Relaxed surfaces of Sn2Pd10In2Au5Ag (C2/m)

Miller indices refer to the conventional cell with roughly a = 9.8 Å, b = 5.8 Å, c = 23.5 Å, beta = 96.7°. A slab's termination, or an adsorbate's site, needn't be the most stable one. Unless it was free, the lattice is the bulk crystal's, which may come from another functional.

A (001) slab (2 Ag, 10 Au, 4 In, 20 Pd and 4 Sn atoms), relaxed in r2SCAN:
40
Lattice="5.6924 0 0 2.7658 4.9753 0 0 0 35.4078" pbc="T T F"
Ag 1.522 0.895 7.146
Au 4.377 0.914 7.206
Au 2.926 3.381 7.206
Au 5.767 3.392 7.191
Pd 5.891 1.788 9.613
Pd 4.425 4.28 9.613
Au 7.246 4.262 9.627
In 3.013 1.772 9.653
In 0.384 0.226 11.945
Au 4.555 2.679 11.934
Pd 3.197 0.192 11.973
Pd 1.721 2.701 11.973
Pd 1.852 1.089 14.275
Pd 4.703 1.09 14.256
Pd 3.238 3.581 14.256
Sn 6.111 3.595 14.309
Sn 3.263 1.919 16.548
Pd 6.112 1.922 16.561
Pd 4.65 4.408 16.561
Pd 7.508 4.416 16.568
Pd 3.306 0.269 18.847
Pd 1.842 2.759 18.847
Pd 4.676 2.751 18.84
Sn 0.463 0.272 18.86
Pd 1.874 1.102 21.133
Sn 6.073 3.572 21.099
Pd 4.716 1.102 21.152
Pd 3.254 3.586 21.152
Pd 6.221 1.999 23.434
Pd 4.77 4.466 23.434
In 3.341 1.966 23.463
Au 7.629 4.487 23.474
In 0.713 0.419 25.755
Pd 3.527 0.404 25.795
Pd 2.066 2.886 25.795
Au 4.938 2.905 25.781
Au 5.041 1.277 28.202
Au 3.566 3.786 28.202
Au 6.417 3.774 28.216
Ag 2.204 1.296 28.261

A (001) slab with O added as an adsorbate (6 Ag, 30 Au, 12 In, 1 O, 60 Pd and 12 Sn atoms), relaxed in r2SCAN with the first 60 atoms held:
121
Lattice="8.4582 4.9753 0 -0.1607 9.9505 0 0 0 35.4078" pbc="T T F"
Ag 1.522 0.895 5.896
Au 0.075 3.392 5.941
Au 5.767 3.392 5.941
Ag 4.288 5.87 5.896
Au 2.841 8.368 5.941
Ag 7.053 10.846 5.896
Au 2.926 3.381 5.956
Au 1.45 5.889 5.956
Au 7.142 5.889 5.956
Au -0.001 8.356 5.956
Au 5.691 8.356 5.956
Au 4.216 10.865 5.956
Pd 0.199 1.788 8.363
In 3.013 1.772 8.403
Au 1.553 4.262 8.377
Pd 4.425 4.28 8.363
Au 7.246 4.262 8.377
In 0.086 6.748 8.403
In 5.779 6.748 8.403
Pd 2.965 6.763 8.363
Au 4.319 9.237 8.377
Pd 1.499 9.256 8.363
Pd 7.191 9.256 8.363
Pd 5.731 11.739 8.363
In 0.384 0.226 10.695
Pd 1.721 2.701 10.723
Au 4.555 2.679 10.684
Pd 0.27 5.167 10.723
In 3.15 5.201 10.695
Pd 5.963 5.167 10.723
Au 1.629 7.655 10.684
Pd 4.487 7.676 10.723
Au 7.321 7.655 10.684
Pd 3.036 10.143 10.723
In 5.916 10.177 10.695
Pd 7.253 12.651 10.723
Pd 1.852 1.089 13.025
Pd 3.238 3.581 13.006
Pd 1.776 6.065 13.006
Pd 4.618 6.065 13.025
Pd 7.468 6.065 13.006
Pd 0.311 8.556 13.006
Pd 6.003 8.556 13.006
Pd 4.542 11.041 13.006
Pd 7.384 11.04 13.025
Sn 0.419 3.595 13.059
Sn 6.111 3.595 13.059
Sn 3.184 8.57 13.059
Pd 0.42 1.922 15.311
Sn 3.263 1.919 15.298
Pd 1.815 4.416 15.318
Pd 4.65 4.408 15.311
Pd 7.508 4.416 15.318
Sn 0.336 6.894 15.298
Pd 3.186 6.898 15.311
Sn 6.028 6.894 15.298
Pd 1.723 9.383 15.311
Pd 4.581 9.391 15.318
Pd 7.416 9.383 15.311
Pd 5.951 11.873 15.311
Pd 1.84 2.754 17.595
Pd 4.675 2.752 17.587
Pd 0.375 5.246 17.595
Sn 3.225 5.245 17.614
Pd 6.072 5.246 17.594
Pd 1.75 7.724 17.587
Pd 4.609 7.734 17.594
Pd 7.443 7.726 17.588
Sn 0.302 10.22 17.615
Pd 3.141 10.222 17.595
Sn 5.992 10.224 17.615
Pd 7.374 12.705 17.595
Sn 0.386 3.575 19.845
Sn 6.078 3.575 19.845
Sn 3.152 8.551 19.845
Pd 3.256 3.586 19.901
Pd 1.79 6.079 19.901
Pd 4.641 6.079 19.882
Pd 7.488 6.081 19.902
Pd 0.332 8.564 19.901
Pd 6.026 8.565 19.902
Pd 1.719 11.054 19.895
Pd 4.559 11.055 19.901
Pd 7.409 11.057 19.895
Pd 0.525 2.005 22.194
In 3.337 1.971 22.224
Au 1.932 4.485 22.226
Pd 4.767 4.462 22.18
In 0.417 6.934 22.224
In 6.108 6.941 22.214
Pd 3.29 6.974 22.18
Pd 1.844 9.426 22.194
Pd 7.539 9.435 22.194
Au 4.7 9.463 22.218
Pd 6.048 11.958 22.194
Au 7.468 14.435 22.218
In 0.715 0.431 24.483
In 3.459 5.383 24.502
Pd 6.283 5.373 24.517
Pd 4.822 7.856 24.517
Pd 3.362 10.365 24.527
In 6.255 10.366 24.483
Pd 7.606 12.828 24.527
Pd 2.075 2.906 24.579
Au 4.938 2.91 24.557
Pd 0.621 5.377 24.579
Au 2.016 7.877 24.557
Au 7.726 7.893 24.565
Ag 4.926 6.246 26.931
Au 7.738 6.198 26.935
Au 6.25 8.727 26.935
Au 0.612 8.808 26.932
Au 4.909 11.181 26.932
Ag 2.173 1.289 26.986
Au 3.694 3.645 26.99
Au 2.054 6.432 26.99
Au 3.481 8.8 26.962
Ag 7.714 11.224 26.986
Au 6.296 13.692 26.962
Au 0.522 3.655 27.133
O 2.155 4.616 28.078

A (001) slab with O added as an adsorbate (6 Ag, 30 Au, 12 In, 1 O, 60 Pd and 12 Sn atoms), relaxed in r2SCAN with the first 60 atoms held:
121
Lattice="8.4582 4.9753 0 -0.1607 9.9505 0 0 0 35.4078" pbc="T T F"
Ag 1.522 0.895 5.896
Au 0.075 3.392 5.941
Au 5.767 3.392 5.941
Ag 4.288 5.87 5.896
Au 2.841 8.368 5.941
Ag 7.053 10.846 5.896
Au 2.926 3.381 5.956
Au 1.45 5.889 5.956
Au 7.142 5.889 5.956
Au -0.001 8.356 5.956
Au 5.691 8.356 5.956
Au 4.216 10.865 5.956
Pd 0.199 1.788 8.363
In 3.013 1.772 8.403
Au 1.553 4.262 8.377
Pd 4.425 4.28 8.363
Au 7.246 4.262 8.377
In 0.086 6.748 8.403
In 5.779 6.748 8.403
Pd 2.965 6.763 8.363
Au 4.319 9.237 8.377
Pd 1.499 9.256 8.363
Pd 7.191 9.256 8.363
Pd 5.731 11.739 8.363
In 0.384 0.226 10.695
Pd 1.721 2.701 10.723
Au 4.555 2.679 10.684
Pd 0.27 5.167 10.723
In 3.15 5.201 10.695
Pd 5.963 5.167 10.723
Au 1.629 7.655 10.684
Pd 4.487 7.676 10.723
Au 7.321 7.655 10.684
Pd 3.036 10.143 10.723
In 5.916 10.177 10.695
Pd 7.253 12.651 10.723
Pd 1.852 1.089 13.025
Pd 3.238 3.581 13.006
Pd 1.776 6.065 13.006
Pd 4.618 6.065 13.025
Pd 7.468 6.065 13.006
Pd 0.311 8.556 13.006
Pd 6.003 8.556 13.006
Pd 4.542 11.041 13.006
Pd 7.384 11.04 13.025
Sn 0.419 3.595 13.059
Sn 6.111 3.595 13.059
Sn 3.184 8.57 13.059
Pd 0.42 1.922 15.311
Sn 3.263 1.919 15.298
Pd 1.815 4.416 15.318
Pd 4.65 4.408 15.311
Pd 7.508 4.416 15.318
Sn 0.336 6.894 15.298
Pd 3.186 6.898 15.311
Sn 6.028 6.894 15.298
Pd 1.723 9.383 15.311
Pd 4.581 9.391 15.318
Pd 7.416 9.383 15.311
Pd 5.951 11.873 15.311
Sn 0.461 0.273 17.613
Pd 1.843 2.759 17.595
Pd 0.377 5.246 17.593
Sn 3.228 5.245 17.611
Pd 6.074 5.246 17.594
Pd 1.747 7.728 17.588
Pd 4.608 7.732 17.593
Pd 7.442 7.725 17.588
Pd 3.147 10.221 17.593
Sn 5.992 10.219 17.614
Pd 4.517 12.699 17.588
Pd 7.373 12.708 17.595
Sn 0.379 3.574 19.846
Sn 6.076 3.574 19.842
Sn 3.149 8.552 19.844
Pd 1.873 1.101 19.88
Pd 3.257 3.584 19.901
Pd 1.788 6.077 19.899
Pd 4.641 6.076 19.878
Pd 7.48 6.08 19.91
Pd 0.324 8.563 19.903
Pd 6.019 8.561 19.906
Pd 4.553 11.051 19.909
Pd 7.403 11.053 19.882
Pd 0.537 2.002 22.188
In 3.337 1.968 22.221
Au 1.937 4.482 22.221
Pd 4.775 4.463 22.186
In 0.405 6.942 22.216
In 6.101 6.936 22.222
Pd 3.295 6.968 22.17
Pd 1.844 9.442 22.177
Pd 7.537 9.445 22.184
Au 4.701 9.458 22.232
Pd 6.057 11.958 22.186
Au 7.465 14.435 22.231
In 0.701 0.419 24.488
Pd 0.593 5.379 24.526
In 3.49 5.387 24.502
Au 2.015 7.88 24.493
Au 7.68 7.879 24.51
Pd 3.35 10.365 24.536
In 6.239 10.388 24.489
Pd 2.06 2.9 24.581
Au 4.925 2.917 24.56
Pd 6.28 5.372 24.567
Pd 4.822 7.853 24.558
Pd 7.571 12.856 24.583
Au 3.403 3.709 26.944
Au 0.637 3.765 26.938
Au 2.059 6.257 26.882
Au 7.796 6.257 26.905
Au 0.665 8.721 26.916
Au 6.294 8.773 26.938
Au 4.862 11.197 26.897
Ag 4.943 6.351 27.041
Au 3.455 8.752 26.961
Ag 1.997 11.199 26.989
Ag 7.717 11.208 27.008
Au 6.416 13.672 27.121
O 4.924 4.469 28.166

A (001) slab with O added as an adsorbate (6 Ag, 30 Au, 12 In, 1 O, 60 Pd and 12 Sn atoms), relaxed in r2SCAN with the first 60 atoms held:
121
Lattice="8.4582 4.9753 0 -0.1607 9.9505 0 0 0 35.4078" pbc="T T F"
Ag 1.522 0.895 5.896
Au 0.075 3.392 5.941
Au 5.767 3.392 5.941
Ag 4.288 5.87 5.896
Au 2.841 8.368 5.941
Ag 7.053 10.846 5.896
Au 2.926 3.381 5.956
Au 1.45 5.889 5.956
Au 7.142 5.889 5.956
Au -0.001 8.356 5.956
Au 5.691 8.356 5.956
Au 4.216 10.865 5.956
Pd 0.199 1.788 8.363
In 3.013 1.772 8.403
Au 1.553 4.262 8.377
Pd 4.425 4.28 8.363
Au 7.246 4.262 8.377
In 0.086 6.748 8.403
In 5.779 6.748 8.403
Pd 2.965 6.763 8.363
Au 4.319 9.237 8.377
Pd 1.499 9.256 8.363
Pd 7.191 9.256 8.363
Pd 5.731 11.739 8.363
In 0.384 0.226 10.695
Pd 1.721 2.701 10.723
Au 4.555 2.679 10.684
Pd 0.27 5.167 10.723
In 3.15 5.201 10.695
Pd 5.963 5.167 10.723
Au 1.629 7.655 10.684
Pd 4.487 7.676 10.723
Au 7.321 7.655 10.684
Pd 3.036 10.143 10.723
In 5.916 10.177 10.695
Pd 7.253 12.651 10.723
Pd 1.852 1.089 13.025
Pd 3.238 3.581 13.006
Pd 1.776 6.065 13.006
Pd 4.618 6.065 13.025
Pd 7.468 6.065 13.006
Pd 0.311 8.556 13.006
Pd 6.003 8.556 13.006
Pd 4.542 11.041 13.006
Pd 7.384 11.04 13.025
Sn 0.419 3.595 13.059
Sn 6.111 3.595 13.059
Sn 3.184 8.57 13.059
Pd 0.42 1.922 15.311
Sn 3.263 1.919 15.298
Pd 1.815 4.416 15.318
Pd 4.65 4.408 15.311
Pd 7.508 4.416 15.318
Sn 0.336 6.894 15.298
Pd 3.186 6.898 15.311
Sn 6.028 6.894 15.298
Pd 1.723 9.383 15.311
Pd 4.581 9.391 15.318
Pd 7.416 9.383 15.311
Pd 5.951 11.873 15.311
Sn 0.463 0.272 17.616
Pd 1.845 2.758 17.594
Pd 4.677 2.751 17.588
Pd 0.382 5.248 17.593
Sn 3.229 5.248 17.611
Pd 6.073 5.247 17.594
Pd 1.752 7.728 17.589
Pd 4.612 7.734 17.593
Pd 7.445 7.727 17.589
Pd 3.146 10.222 17.594
Sn 5.995 10.223 17.611
Pd 7.377 12.709 17.594
Sn 0.387 3.573 19.846
Sn 6.079 3.576 19.839
Sn 3.15 8.553 19.846
Pd 1.876 1.104 19.886
Pd 3.259 3.588 19.903
Pd 1.792 6.077 19.903
Pd 4.641 6.084 19.882
Pd 7.483 6.08 19.906
Pd 0.331 8.562 19.906
Pd 6.022 8.564 19.903
Pd 4.559 11.055 19.903
Pd 7.412 11.051 19.882
Pd 0.53 2.001 22.194
In 3.337 1.963 22.219
Au 1.94 4.481 22.222
Pd 4.779 4.472 22.172
Au 7.632 4.489 22.229
In 0.417 6.943 22.215
In 6.11 6.942 22.215
Pd 3.285 6.983 22.186
Pd 1.845 9.442 22.194
Pd 7.539 9.429 22.186
Au 4.698 9.469 22.222
Pd 6.071 11.955 22.172
In 0.71 0.417 24.539
Au 4.941 2.907 24.503
Pd 0.594 5.369 24.522
In 3.484 5.396 24.474
Pd 4.82 7.861 24.522
In 6.249 10.373 24.474
Pd 2.062 2.874 24.556
Pd 6.305 5.388 24.556
Au 1.992 7.882 24.557
Au 7.696 7.861 24.557
Pd 3.353 10.356 24.556
Pd 7.612 12.843 24.556
Au 3.576 3.794 26.909
Au 6.399 3.764 26.917
Au 2.129 6.223 26.909
Au 6.313 8.787 26.909
Au 4.893 11.233 26.909
Au 0.74 3.813 26.96
Ag 4.949 6.275 26.981
Au 7.728 6.369 27.022
Au 0.702 8.635 27.022
Au 3.531 8.745 26.96
Ag 7.728 11.227 26.981
Ag 2.267 1.334 27.115
O 0.609 0.358 28.268

A (001) slab with O2H added as an adsorbate (6 Ag, 30 Au, 1 H, 12 In, 2 O, 60 Pd and 12 Sn atoms), relaxed in r2SCAN with the first 60 atoms held:
123
Lattice="8.4582 4.9753 0 -0.1607 9.9505 0 0 0 35.4078" pbc="T T F"
Ag 1.522 0.895 5.896
Au 0.075 3.392 5.941
Au 5.767 3.392 5.941
Ag 4.288 5.87 5.896
Au 2.841 8.368 5.941
Ag 7.053 10.846 5.896
Au 2.926 3.381 5.956
Au 1.45 5.889 5.956
Au 7.142 5.889 5.956
Au -0.001 8.356 5.956
Au 5.691 8.356 5.956
Au 4.216 10.865 5.956
Pd 0.199 1.788 8.363
In 3.013 1.772 8.403
Au 1.553 4.262 8.377
Pd 4.425 4.28 8.363
Au 7.246 4.262 8.377
In 0.086 6.748 8.403
In 5.779 6.748 8.403
Pd 2.965 6.763 8.363
Au 4.319 9.237 8.377
Pd 1.499 9.256 8.363
Pd 7.191 9.256 8.363
Pd 5.731 11.739 8.363
In 0.384 0.226 10.695
Pd 1.721 2.701 10.723
Au 4.555 2.679 10.684
Pd 0.27 5.167 10.723
In 3.15 5.201 10.695
Pd 5.963 5.167 10.723
Au 1.629 7.655 10.684
Pd 4.487 7.676 10.723
Au 7.321 7.655 10.684
Pd 3.036 10.143 10.723
In 5.916 10.177 10.695
Pd 7.253 12.651 10.723
Pd 1.852 1.089 13.025
Pd 3.238 3.581 13.006
Pd 1.776 6.065 13.006
Pd 4.618 6.065 13.025
Pd 7.468 6.065 13.006
Pd 0.311 8.556 13.006
Pd 6.003 8.556 13.006
Pd 4.542 11.041 13.006
Pd 7.384 11.04 13.025
Sn 0.419 3.595 13.059
Sn 6.111 3.595 13.059
Sn 3.184 8.57 13.059
Pd 0.42 1.922 15.311
Sn 3.263 1.919 15.298
Pd 1.815 4.416 15.318
Pd 4.65 4.408 15.311
Pd 7.508 4.416 15.318
Sn 0.336 6.894 15.298
Pd 3.186 6.898 15.311
Sn 6.028 6.894 15.298
Pd 1.723 9.383 15.311
Pd 4.581 9.391 15.318
Pd 7.416 9.383 15.311
Pd 5.951 11.873 15.311
Sn 0.463 0.272 17.612
Pd 1.845 2.761 17.595
Pd 4.676 2.754 17.59
Pd 0.379 5.248 17.594
Sn 3.228 5.248 17.613
Pd 6.071 5.248 17.592
Pd 1.751 7.725 17.59
Pd 4.609 7.734 17.595
Pd 7.442 7.729 17.588
Pd 3.148 10.223 17.594
Sn 5.994 10.225 17.613
Pd 7.375 12.708 17.597
Sn 0.385 3.575 19.842
Sn 6.078 3.577 19.844
Sn 3.15 8.551 19.843
Pd 1.878 1.105 19.88
Pd 3.259 3.59 19.912
Pd 1.788 6.072 19.908
Pd 4.642 6.079 19.885
Pd 7.485 6.078 19.9
Pd 0.332 8.561 19.904
Pd 6.022 8.564 19.905
Pd 4.56 11.062 19.908
Pd 7.408 11.052 19.89
Pd 0.528 1.998 22.18
In 3.334 1.966 22.219
Au 1.937 4.479 22.234
Pd 4.779 4.473 22.19
In 0.413 6.946 22.219
In 6.105 6.942 22.209
Pd 3.283 6.982 22.18
Pd 1.844 9.446 22.184
Pd 7.537 9.436 22.188
Au 4.697 9.473 22.219
Pd 6.073 11.961 22.196
Au 7.471 14.438 22.226
In 0.71 0.422 24.519
Au 4.926 2.904 24.52
Pd 0.584 5.381 24.531
In 3.464 5.396 24.491
Pd 6.28 5.379 24.546
Au 1.995 7.877 24.539
Pd 4.82 7.858 24.514
Au 7.69 7.884 24.525
In 6.234 10.373 24.492
Pd 2.05 2.872 24.57
Pd 3.353 10.354 24.552
Pd 7.608 12.853 24.586
Au 3.504 3.769 26.944
Au 6.329 3.764 26.942
Au 2.069 6.218 26.938
Au 7.649 6.301 26.884
Au 0.573 8.696 26.931
Au 3.489 8.708 26.916
Au 4.832 11.219 26.935
Ag 2.17 1.306 27.04
Au 0.66 3.783 26.951
Ag 4.88 6.255 27.01
Au 6.274 8.782 26.953
Ag 7.679 11.23 27.003
O 1.107 9.931 28.747
O 0.116 0.747 29.216
H 8.063 5.035 29.668

A (001) slab with O2H added as an adsorbate (6 Ag, 30 Au, 1 H, 12 In, 2 O, 60 Pd and 12 Sn atoms), relaxed in r2SCAN with the first 60 atoms held:
123
Lattice="8.4582 4.9753 0 -0.1607 9.9505 0 0 0 35.4078" pbc="T T F"
Ag 1.522 0.895 5.896
Au 0.075 3.392 5.941
Au 5.767 3.392 5.941
Ag 4.288 5.87 5.896
Au 2.841 8.368 5.941
Ag 7.053 10.846 5.896
Au 2.926 3.381 5.956
Au 1.45 5.889 5.956
Au 7.142 5.889 5.956
Au -0.001 8.356 5.956
Au 5.691 8.356 5.956
Au 4.216 10.865 5.956
Pd 0.199 1.788 8.363
In 3.013 1.772 8.403
Au 1.553 4.262 8.377
Pd 4.425 4.28 8.363
Au 7.246 4.262 8.377
In 0.086 6.748 8.403
In 5.779 6.748 8.403
Pd 2.965 6.763 8.363
Au 4.319 9.237 8.377
Pd 1.499 9.256 8.363
Pd 7.191 9.256 8.363
Pd 5.731 11.739 8.363
In 0.384 0.226 10.695
Pd 1.721 2.701 10.723
Au 4.555 2.679 10.684
Pd 0.27 5.167 10.723
In 3.15 5.201 10.695
Pd 5.963 5.167 10.723
Au 1.629 7.655 10.684
Pd 4.487 7.676 10.723
Au 7.321 7.655 10.684
Pd 3.036 10.143 10.723
In 5.916 10.177 10.695
Pd 7.253 12.651 10.723
Pd 1.852 1.089 13.025
Pd 3.238 3.581 13.006
Pd 1.776 6.065 13.006
Pd 4.618 6.065 13.025
Pd 7.468 6.065 13.006
Pd 0.311 8.556 13.006
Pd 6.003 8.556 13.006
Pd 4.542 11.041 13.006
Pd 7.384 11.04 13.025
Sn 0.419 3.595 13.059
Sn 6.111 3.595 13.059
Sn 3.184 8.57 13.059
Pd 0.42 1.922 15.311
Sn 3.263 1.919 15.298
Pd 1.815 4.416 15.318
Pd 4.65 4.408 15.311
Pd 7.508 4.416 15.318
Sn 0.336 6.894 15.298
Pd 3.186 6.898 15.311
Sn 6.028 6.894 15.298
Pd 1.723 9.383 15.311
Pd 4.581 9.391 15.318
Pd 7.416 9.383 15.311
Pd 5.951 11.873 15.311
Sn 0.462 0.275 17.611
Pd 1.846 2.762 17.594
Pd 0.379 5.247 17.592
Sn 3.227 5.25 17.611
Pd 6.075 5.248 17.595
Pd 1.75 7.73 17.587
Pd 4.61 7.733 17.593
Pd 7.444 7.728 17.589
Pd 3.147 10.221 17.594
Sn 5.992 10.224 17.611
Pd 4.518 12.702 17.591
Pd 7.375 12.71 17.593
Sn 0.388 3.577 19.847
Sn 3.151 8.551 19.846
Sn 5.922 13.526 19.843
Pd 1.874 1.108 19.881
Pd 3.261 3.589 19.903
Pd 1.79 6.082 19.902
Pd 4.644 6.079 19.88
Pd 7.485 6.087 19.911
Pd 0.329 8.566 19.901
Pd 6.022 8.565 19.904
Pd 4.553 11.052 19.909
Pd 7.407 11.055 19.879
Pd 0.547 2.007 22.199
In 3.343 1.976 22.223
Au 1.943 4.49 22.223
Pd 4.779 4.467 22.186
Au 7.631 4.494 22.228
In 0.406 6.947 22.218
In 6.108 6.939 22.218
Pd 3.3 6.969 22.177
Pd 1.848 9.445 22.171
Pd 7.543 9.443 22.177
Au 4.706 9.462 22.229
Pd 6.057 11.958 22.18
In 0.716 0.428 24.492
Pd 0.596 5.383 24.531
In 3.497 5.392 24.513
Au 2.013 7.883 24.501
Pd 4.83 7.861 24.545
Au 7.704 7.887 24.519
Pd 3.352 10.363 24.53
In 6.25 10.378 24.484
Pd 2.085 2.919 24.59
Au 4.943 2.91 24.556
Pd 6.295 5.377 24.569
Pd 7.583 12.853 24.57
Au 3.464 3.715 26.941
Au 7.797 6.25 26.923
Au 2.05 6.257 26.901
Au 0.635 8.744 26.938
Au 6.311 8.753 26.948
Au 4.861 11.164 26.895
Au 0.662 3.772 26.967
Ag 4.946 6.319 26.973
Au 3.447 8.737 26.957
Ag 2.008 11.206 27.007
Ag 7.708 11.218 27.018
Au 6.322 13.675 27
O 4.835 3.967 28.722
O 4.881 5.355 29.192
H 4.046 5.417 29.678
